Relaxed structures from a DFT study of SiCH2CHCH2 adsorbed on Si-terminated PtSi(011) (axes b < a < c)

They can include metastable forms and reference structures, such as a clean host or a free molecule. Learned potentials proposed many of the starting structures, and made any amorphous part.

A slab (C3H5Pt48Si49), relaxed in rev-vdW-DF2 with the first 48 atoms held:
105
Lattice="13.2958 0 0 -5.9615 11.8844 0 0 0 25" pbc="T T F"
Si 6.135 1.099 6
Si 12.101 1.52 6
Si 1.321 4.07 6
Si 7.286 4.491 6
Si -3.494 7.041 6
Si 2.472 7.462 6
Si 4.988 10.012 6
Si -2.342 10.433 6
Pt 3.877 0.831 6.859
Pt 8.06 2.352 6.859
Pt -0.938 3.802 6.859
Pt 3.245 5.323 6.859
Pt 7.544 6.773 6.859
Pt -1.569 8.294 6.859
Pt 2.729 9.744 6.859
Pt 6.912 11.265 6.859
Pt 10.164 0.376 7.21
Pt 1.167 1.826 7.21
Pt 5.35 3.347 7.21
Pt 9.648 4.797 7.21
Pt 0.535 6.318 7.21
Pt 4.834 7.768 7.21
Pt -4.279 9.289 7.21
Pt 0.019 10.739 7.21
Si 7.906 0.108 8.069
Si 10.422 2.658 8.069
Si 3.091 3.079 8.069
Si 5.607 5.629 8.069
Si -1.723 6.051 8.069
Si 0.793 8.601 8.069
Si 6.758 9.022 8.069
Si -4.021 11.572 8.069
Si 4.608 0.151 9.099
Si 7.124 2.701 9.099
Si -0.206 3.122 9.099
Si 2.31 5.672 9.099
Si 8.275 6.093 9.099
Si -2.505 8.643 9.099
Si 3.461 9.065 9.099
Si 5.977 11.615 9.099
Pt 0.567 0.984 9.958
Pt 4.866 2.433 9.958
Pt 9.049 3.955 9.958
Pt 0.051 5.405 9.958
Pt 4.234 6.926 9.958
Pt 8.533 8.376 9.958
Pt -0.58 9.897 9.958
Pt 3.719 11.347 9.958
Pt 6.951 0.491 10.297
Pt 11.172 1.968 10.251
Pt 2.155 3.448 10.29
Pt 6.349 4.914 10.261
Pt -2.67 6.408 10.255
Pt 1.543 7.903 10.255
Pt 5.818 9.417 10.262
Pt -3.286 10.875 10.296
Si 6.569 7.23 10.977
Si 2.867 1.293 11.133
Si 8.947 1.648 11.137
Si -1.946 4.263 11.115
Si -0.688 7.578 11.128
Si 1.658 10.217 11.12
Si 4.149 4.574 11.206
Si 7.785 10.572 11.25
Si 4.381 10.596 12.123
Si -0.377 1.187 12.307
Si 5.583 1.62 12.335
Si 8.076 4.115 12.298
Si 0.792 4.588 12.311
Si 3.224 7.085 12.28
Si 9.225 7.562 12.282
Si -1.575 10.13 12.325
Pt 5.187 8.377 12.839
Pt 10.604 0.957 13.013
Pt 10.062 5.375 13.012
Pt 7.254 6.306 13.025
Pt 0.924 6.889 13.039
Pt 1.597 2.414 13.072
Pt 5.745 3.904 13.144
Pt -3.965 9.836 13.149
Pt 0.451 11.305 13.106
Pt 3.594 0.388 13.219
Pt -1.181 3.372 13.183
Pt -1.773 7.838 13.22
Pt 2.459 9.286 13.173
Pt 7.932 1.864 13.285
Pt 3.113 4.905 13.359
Pt 6.589 10.776 13.49
Si 7.406 8.526 14.128
Si 1.297 0.159 14.213
Si 3.86 2.68 14.21
Si 9.854 3.147 14.166
Si -0.979 5.658 14.169
Si 5.121 6.286 14.216
Si 0.185 9.066 14.178
Si 2.831 11.558 14.225
Si 4.549 9.844 14.803
C 5.474 7.301 15.908
C 6.941 7.836 15.872
H 7.657 7.028 16.09
H 3.455 8.14 16.198
C 4.504 8.477 16.166
H 7.068 8.609 16.65
H 5.383 6.584 16.744
H 4.731 8.928 17.15

A slab (C3H5Pt48Si49), relaxed in rev-vdW-DF2 with the first 48 atoms held:
105
Lattice="13.2958 0 0 -5.9615 11.8844 0 0 0 25" pbc="T T F"
Si 6.135 1.099 6
Si 12.101 1.52 6
Si 1.321 4.07 6
Si 7.286 4.491 6
Si -3.494 7.041 6
Si 2.472 7.462 6
Si 4.988 10.012 6
Si -2.342 10.433 6
Pt 3.877 0.831 6.859
Pt 8.06 2.352 6.859
Pt -0.938 3.802 6.859
Pt 3.245 5.323 6.859
Pt 7.544 6.773 6.859
Pt -1.569 8.294 6.859
Pt 2.729 9.744 6.859
Pt 6.912 11.265 6.859
Pt 10.164 0.376 7.21
Pt 1.167 1.826 7.21
Pt 5.35 3.347 7.21
Pt 9.648 4.797 7.21
Pt 0.535 6.318 7.21
Pt 4.834 7.768 7.21
Pt -4.279 9.289 7.21
Pt 0.019 10.739 7.21
Si 7.906 0.108 8.069
Si 10.422 2.658 8.069
Si 3.091 3.079 8.069
Si 5.607 5.629 8.069
Si -1.723 6.051 8.069
Si 0.793 8.601 8.069
Si 6.758 9.022 8.069
Si -4.021 11.572 8.069
Si 4.608 0.151 9.099
Si 7.124 2.701 9.099
Si -0.206 3.122 9.099
Si 2.31 5.672 9.099
Si 8.275 6.093 9.099
Si -2.505 8.643 9.099
Si 3.461 9.065 9.099
Si 5.977 11.615 9.099
Pt 0.567 0.984 9.958
Pt 4.866 2.433 9.958
Pt 9.049 3.955 9.958
Pt 0.051 5.405 9.958
Pt 4.234 6.926 9.958
Pt 8.533 8.376 9.958
Pt -0.58 9.897 9.958
Pt 3.719 11.347 9.958
Pt 6.957 0.451 10.285
Pt 11.226 1.975 10.252
Pt 2.128 3.446 10.291
Pt 6.34 4.954 10.271
Pt -2.678 6.395 10.303
Pt 1.551 7.912 10.271
Pt 5.796 9.377 10.254
Pt -3.27 10.892 10.264
Si 8.971 1.662 10.991
Si 2.8 1.299 11.138
Si 4.079 4.661 11.114
Si 6.511 7.248 11.142
Si -0.677 7.571 11.134
Si 7.794 10.543 11.118
Si -1.95 4.269 11.158
Si 1.704 10.192 11.176
Si 5.44 1.596 12.159
Si 8.095 4.194 12.239
Si -0.4 1.228 12.298
Si 0.753 4.597 12.316
Si 3.241 7.174 12.339
Si 9.23 7.547 12.314
Si -1.584 10.079 12.291
Si 4.389 10.545 12.313
Pt 10.54 0.995 12.922
Pt 7.705 1.801 13.023
Pt 5.812 4.001 12.953
Pt -3.887 9.891 13.017
Pt 1.551 2.389 13.112
Pt 0.956 6.927 13.055
Pt 5.213 8.37 13.059
Pt 0.34 11.256 13.106
Pt 3.586 0.429 13.212
Pt 9.98 5.289 13.214
Pt 7.281 6.398 13.229
Pt -1.799 7.761 13.218
Pt 6.697 10.808 13.197
Pt -1.221 3.415 13.255
Pt 3.076 4.826 13.266
Pt 2.458 9.433 13.34
Si 1.294 0.135 14.194
Si 3.94 2.687 14.241
Si 9.718 2.927 14.162
Si -0.945 5.666 14.2
Si 4.99 6.1 14.192
Si 7.515 8.677 14.182
Si 0.133 9.042 14.181
Si 2.738 11.822 14.196
Si 6.319 2.558 14.866
C 8.983 0.751 15.944
C 9 2.324 15.908
C 7.617 2.949 16.237
H 9.951 0.377 16.314
H 7.689 4.048 16.308
H 8.209 0.405 16.65
H 9.71 2.67 16.682
H 7.256 2.583 17.214

A slab (C3H5Pt48Si49), relaxed in rev-vdW-DF2 with the first 48 atoms held:
105
Lattice="13.2958 0 0 -5.9615 11.8844 0 0 0 25" pbc="T T F"
Si 6.135 1.099 6
Si 12.101 1.52 6
Si 1.321 4.07 6
Si 7.286 4.491 6
Si -3.494 7.041 6
Si 2.472 7.462 6
Si 4.988 10.012 6
Si -2.342 10.433 6
Pt 3.877 0.831 6.859
Pt 8.06 2.352 6.859
Pt -0.938 3.802 6.859
Pt 3.245 5.323 6.859
Pt 7.544 6.773 6.859
Pt -1.569 8.294 6.859
Pt 2.729 9.744 6.859
Pt 6.912 11.265 6.859
Pt 10.164 0.376 7.21
Pt 1.167 1.826 7.21
Pt 5.35 3.347 7.21
Pt 9.648 4.797 7.21
Pt 0.535 6.318 7.21
Pt 4.834 7.768 7.21
Pt -4.279 9.289 7.21
Pt 0.019 10.739 7.21
Si 7.906 0.108 8.069
Si 10.422 2.658 8.069
Si 3.091 3.079 8.069
Si 5.607 5.629 8.069
Si -1.723 6.051 8.069
Si 0.793 8.601 8.069
Si 6.758 9.022 8.069
Si -4.021 11.572 8.069
Si 4.608 0.151 9.099
Si 7.124 2.701 9.099
Si -0.206 3.122 9.099
Si 2.31 5.672 9.099
Si 8.275 6.093 9.099
Si -2.505 8.643 9.099
Si 3.461 9.065 9.099
Si 5.977 11.615 9.099
Pt 0.567 0.984 9.958
Pt 4.866 2.433 9.958
Pt 9.049 3.955 9.958
Pt 0.051 5.405 9.958
Pt 4.234 6.926 9.958
Pt 8.533 8.376 9.958
Pt -0.58 9.897 9.958
Pt 3.719 11.347 9.958
Pt -3.276 10.871 10.246
Pt 6.953 0.488 10.271
Pt 11.162 1.96 10.289
Pt 2.14 3.454 10.297
Pt 6.356 4.94 10.257
Pt -2.661 6.414 10.283
Pt 1.544 7.897 10.261
Pt 5.809 9.381 10.252
Si 1.748 10.212 11.025
Si 2.8 1.292 11.138
Si -1.949 4.261 11.133
Si 4.128 4.621 11.136
Si 6.533 7.239 11.116
Si 7.789 10.552 11.127
Si 8.952 1.63 11.224
Si -0.671 7.559 11.166
Si 5.504 1.689 12.12
Si -0.444 1.22 12.336
Si 8.112 4.172 12.284
Si 0.774 4.587 12.319
Si 3.271 7.102 12.301
Si 9.262 7.571 12.305
Si -1.601 10.086 12.289
Si 4.401 10.561 12.311
Pt 0.336 11.381 12.911
Pt 5.796 3.941 12.999
Pt 5.255 8.354 13.01
Pt -3.896 9.877 13.031
Pt 1.578 2.395 13.112
Pt 10.076 5.39 13.065
Pt 0.944 6.883 13.099
Pt 2.465 9.3 13.072
Pt 3.588 0.416 13.213
Pt 10.491 0.927 13.191
Pt -1.21 3.375 13.222
Pt 7.306 6.353 13.184
Pt 6.705 10.812 13.222
Pt 3.117 4.839 13.282
Pt -1.714 7.858 13.304
Pt 7.78 1.899 13.404
Si 0.294 9.171 14.143
Si 1.315 0.155 14.188
Si 3.964 2.681 14.242
Si 9.79 3.142 14.191
Si -0.941 5.668 14.189
Si 5.044 6.12 14.161
Si 7.504 8.641 14.174
Si 2.458 11.481 14.253
Si 5.837 1.186 14.802
C 0.701 9.765 15.934
C 1.518 11.091 16.009
C 6.573 0.393 16.386
H 1.274 8.933 16.375
H -0.222 9.871 16.525
H 2.307 10.979 16.77
H 7.156 1.206 16.851
H 5.789 0.093 17.099

A slab (C3H5Pt48Si49), relaxed in rev-vdW-DF2 with the first 48 atoms held:
105
Lattice="13.2958 0 0 -5.9615 11.8844 0 0 0 25" pbc="T T F"
Si 6.135 1.099 6
Si 12.101 1.52 6
Si 1.321 4.07 6
Si 7.286 4.491 6
Si -3.494 7.041 6
Si 2.472 7.462 6
Si 4.988 10.012 6
Si -2.342 10.433 6
Pt 3.877 0.831 6.859
Pt 8.06 2.352 6.859
Pt -0.938 3.802 6.859
Pt 3.245 5.323 6.859
Pt 7.544 6.773 6.859
Pt -1.569 8.294 6.859
Pt 2.729 9.744 6.859
Pt 6.912 11.265 6.859
Pt 10.164 0.376 7.21
Pt 1.167 1.826 7.21
Pt 5.35 3.347 7.21
Pt 9.648 4.797 7.21
Pt 0.535 6.318 7.21
Pt 4.834 7.768 7.21
Pt -4.279 9.289 7.21
Pt 0.019 10.739 7.21
Si 7.906 0.108 8.069
Si 10.422 2.658 8.069
Si 3.091 3.079 8.069
Si 5.607 5.629 8.069
Si -1.723 6.051 8.069
Si 0.793 8.601 8.069
Si 6.758 9.022 8.069
Si -4.021 11.572 8.069
Si 4.608 0.151 9.099
Si 7.124 2.701 9.099
Si -0.206 3.122 9.099
Si 2.31 5.672 9.099
Si 8.275 6.093 9.099
Si -2.505 8.643 9.099
Si 3.461 9.065 9.099
Si 5.977 11.615 9.099
Pt 0.567 0.984 9.958
Pt 4.866 2.433 9.958
Pt 9.049 3.955 9.958
Pt 0.051 5.405 9.958
Pt 4.234 6.926 9.958
Pt 8.533 8.376 9.958
Pt -0.58 9.897 9.958
Pt 3.719 11.347 9.958
Pt 6.953 0.464 10.246
Pt 11.184 1.97 10.302
Pt 2.13 3.447 10.268
Pt 6.326 4.918 10.301
Pt -2.664 6.407 10.263
Pt 1.545 7.901 10.252
Pt 5.79 9.419 10.256
Pt -3.281 10.879 10.303
Si 6.515 7.258 11.018
Si 2.822 1.311 11.142
Si 8.955 1.594 11.125
Si -1.939 4.269 11.136
Si -0.684 7.587 11.131
Si 1.687 10.208 11.116
Si 4.094 4.62 11.166
Si 7.785 10.569 11.153
Si 8.07 4.119 12.112
Si -0.488 1.266 12.321
Si 5.462 1.663 12.302
Si 0.727 4.635 12.338
Si 3.214 7.16 12.321
Si 9.196 7.627 12.262
Si -1.66 10.156 12.317
Si 4.363 10.6 12.305
Pt 5.209 8.373 12.94
Pt 10.018 5.42 12.979
Pt 0.345 11.358 12.998
Pt 10.465 1.003 13.134
Pt 1.508 2.477 13.065
Pt 7.325 6.293 13.056
Pt 0.898 6.938 13.058
Pt 3.506 0.424 13.235
Pt 7.79 1.906 13.172
Pt -1.811 7.873 13.207
Pt 2.402 9.354 13.198
Pt -3.996 9.842 13.199
Pt 6.667 10.852 13.234
Pt -1.29 3.448 13.274
Pt 5.781 3.932 13.284
Pt 3.102 4.918 13.325
Si 1.233 0.212 14.198
Si 3.786 2.706 14.213
Si 9.647 3.261 14.225
Si -1.025 5.731 14.177
Si 5.123 6.272 14.223
Si 7.309 8.553 14.171
Si 0.123 9.127 14.176
Si 2.604 11.632 14.166
Si 7.645 4.577 14.857
C 6.898 7.889 15.949
C 6.004 6.604 15.997
C 6.802 5.346 16.415
H 7.84 7.702 16.492
H 6.389 8.721 16.463
H 5.198 6.768 16.732
H 6.129 4.568 16.813
H 7.541 5.581 17.198

A slab (C3H5Pt48Si49), relaxed in rev-vdW-DF2 with the first 48 atoms held:
105
Lattice="13.2958 0 0 -5.9615 11.8844 0 0 0 25" pbc="T T F"
Si 6.135 1.099 6
Si 12.101 1.52 6
Si 1.321 4.07 6
Si 7.286 4.491 6
Si -3.494 7.041 6
Si 2.472 7.462 6
Si 4.988 10.012 6
Si -2.342 10.433 6
Pt 3.877 0.831 6.859
Pt 8.06 2.352 6.859
Pt -0.938 3.802 6.859
Pt 3.245 5.323 6.859
Pt 7.544 6.773 6.859
Pt -1.569 8.294 6.859
Pt 2.729 9.744 6.859
Pt 6.912 11.265 6.859
Pt 10.164 0.376 7.21
Pt 1.167 1.826 7.21
Pt 5.35 3.347 7.21
Pt 9.648 4.797 7.21
Pt 0.535 6.318 7.21
Pt 4.834 7.768 7.21
Pt -4.279 9.289 7.21
Pt 0.019 10.739 7.21
Si 7.906 0.108 8.069
Si 10.422 2.658 8.069
Si 3.091 3.079 8.069
Si 5.607 5.629 8.069
Si -1.723 6.051 8.069
Si 0.793 8.601 8.069
Si 6.758 9.022 8.069
Si -4.021 11.572 8.069
Si 4.608 0.151 9.099
Si 7.124 2.701 9.099
Si -0.206 3.122 9.099
Si 2.31 5.672 9.099
Si 8.275 6.093 9.099
Si -2.505 8.643 9.099
Si 3.461 9.065 9.099
Si 5.977 11.615 9.099
Pt 0.567 0.984 9.958
Pt 4.866 2.433 9.958
Pt 9.049 3.955 9.958
Pt 0.051 5.405 9.958
Pt 4.234 6.926 9.958
Pt 8.533 8.376 9.958
Pt -0.58 9.897 9.958
Pt 3.719 11.347 9.958
Pt 6.963 0.479 10.279
Pt 11.165 1.974 10.269
Pt 2.136 3.445 10.284
Pt 6.358 4.934 10.261
Pt -2.671 6.413 10.271
Pt 1.546 7.909 10.252
Pt 5.803 9.389 10.275
Pt -3.269 10.882 10.26
Si 2.832 1.298 11.119
Si -1.959 4.269 11.122
Si 4.099 4.649 11.086
Si 6.531 7.245 11.1
Si -0.678 7.577 11.128
Si 1.709 10.21 11.125
Si 7.801 10.556 11.122
Si 8.932 1.643 11.213
Si 5.563 1.613 12.217
Si -0.418 1.228 12.293
Si 8.122 4.18 12.266
Si 0.737 4.616 12.285
Si 3.224 7.161 12.301
Si 9.242 7.603 12.285
Si -1.56 10.132 12.289
Si 4.403 10.558 12.286
Pt 10.539 0.994 13.05
Pt 5.818 3.996 12.95
Pt 0.923 6.928 13.045
Pt -3.882 9.91 13.033
Pt 0.422 11.326 13.027
Pt 1.55 2.413 13.104
Pt 10.056 5.397 13.057
Pt 5.22 8.339 13.054
Pt 3.597 0.433 13.184
Pt -1.201 3.404 13.204
Pt 3.048 4.848 13.214
Pt 7.306 6.397 13.175
Pt -1.774 7.84 13.214
Pt 2.457 9.35 13.215
Pt 6.694 10.814 13.199
Pt 7.83 1.9 13.467
Si 5.007 6.076 14.097
Si 1.31 0.158 14.171
Si 3.859 2.706 14.156
Si 9.85 3.177 14.232
Si -0.965 5.698 14.2
Si 7.512 8.67 14.155
Si 0.163 9.095 14.172
Si 2.748 11.607 14.234
Si 6.102 2.714 15.034
H 7.303 5.728 16.071
C 5.147 6.035 16.063
C 6.344 5.251 16.303
H 5.273 7.098 16.321
H 4.225 5.623 16.494
C 6.367 3.883 16.698
H 7.328 3.535 17.097
H 5.511 3.558 17.305
